Relaxed crystal structures

Ti3PdN (I4/mcm), relaxed in r2SCAN+rVV10:
{"group": "I4/mcm", "cell": {"a": 5.736, "c": 8.248}, "sites": [["Ti", "4a", 0, 0, 0.25], ["Ti", "8h", 0.2105, 0.7105, 0], ["Pd", "4b", 0, 0.5, 0.25], ["N", "4c", 0, 0, 0]]}

Zr3PdN (I4/mcm), relaxed in r2SCAN+rVV10:
{"group": "I4/mcm", "cell": {"a": 6.149, "c": 9.057}, "sites": [["Zr", "4a", 0, 0, 0.25], ["Zr", "8h", 0.1917, 0.6917, 0], ["Pd", "4b", 0, 0.5, 0.25], ["N", "4c", 0, 0, 0]]}

Zr3NiN (Cmcm), relaxed in r2SCAN+rVV10:
{"group": "Cmcm", "cell": {"a": 3.302, "b": 11.059, "c": 8.776}, "sites": [["Zr", "4c", 0, 0.4355, 0.25], ["Zr", "8f", 0, 0.1319, 0.0615], ["Ni", "4c", 0, 0.7491, 0.25], ["N", "4b", 0, 0.5, 0]]}

Ti3PtN (I4/mcm), relaxed in r2SCAN+rVV10:
{"group": "I4/mcm", "cell": {"a": 5.722, "c": 8.253}, "sites": [["Ti", "4a", 0, 0, 0.25], ["Ti", "8h", 0.2088, 0.7088, 0], ["Pt", "4b", 0, 0.5, 0.25], ["N", "4c", 0, 0, 0]]}

Ba3NTe (P63/mmc), relaxed in PBE:
{"group": "P6_3/mmc", "cell": {"a": 7.567, "c": 6.684}, "sites": [["Ba", "6h", 0.1591, 0.3182, 0.25], ["Te", "2d", "1/3", "2/3", 0.75], ["N", "2a", 0, 0, 0]]}

Ti3PtN (P4/mbm), relaxed in r2SCAN+rVV10:
{"group": "P4/mbm", "cell": {"a": 5.738, "c": 4.097}, "sites": [["Ti", "2b", 0, 0, 0.5], ["Ti", "4g", 0.2202, 0.7202, 0], ["Pt", "2c", 0, 0.5, 0.5], ["N", "2a", 0, 0, 0]]}

Ti3NiN (I4/mcm), relaxed in r2SCAN+rVV10:
{"group": "I4/mcm", "cell": {"a": 5.616, "c": 8.162}, "sites": [["Ti", "4a", 0, 0, 0.25], ["Ti", "8h", 0.1927, 0.6927, 0], ["Ni", "4b", 0, 0.5, 0.25], ["N", "4c", 0, 0, 0]]}

Ti3PtN (I4/mcm), relaxed in PBE:
{"group": "I4/mcm", "cell": {"a": 5.758, "c": 8.32}, "sites": [["Ti", "4a", 0, 0, 0.25], ["Ti", "8h", 0.2086, 0.7086, 0], ["Pt", "4b", 0, 0.5, 0.25], ["N", "4c", 0, 0, 0]]}

Ti3IrN (I4/mcm), relaxed in PBE:
{"group": "I4/mcm", "cell": {"a": 5.714, "c": 8.369}, "sites": [["Ti", "4a", 0, 0, 0.25], ["Ti", "8h", 0.1953, 0.6953, 0], ["Ir", "4b", 0, 0.5, 0.25], ["N", "4c", 0, 0, 0]]}

Zr3AuN (I4/mcm), relaxed in r2SCAN+rVV10:
{"group": "I4/mcm", "cell": {"a": 6.171, "c": 9.134}, "sites": [["Zr", "4a", 0, 0, 0.25], ["Zr", "8h", 0.2051, 0.7051, 0], ["Au", "4b", 0, 0.5, 0.25], ["N", "4c", 0, 0, 0]]}

V3AsN (Cmcm), relaxed in r2SCAN+rVV10:
{"group": "Cmcm", "cell": {"a": 3.226, "b": 9.929, "c": 7.494}, "sites": [["V", "4c", 0, 0.4572, 0.25], ["V", "8f", 0, 0.1207, 0.0513], ["As", "4c", 0, 0.7583, 0.25], ["N", "4b", 0, 0.5, 0]]}
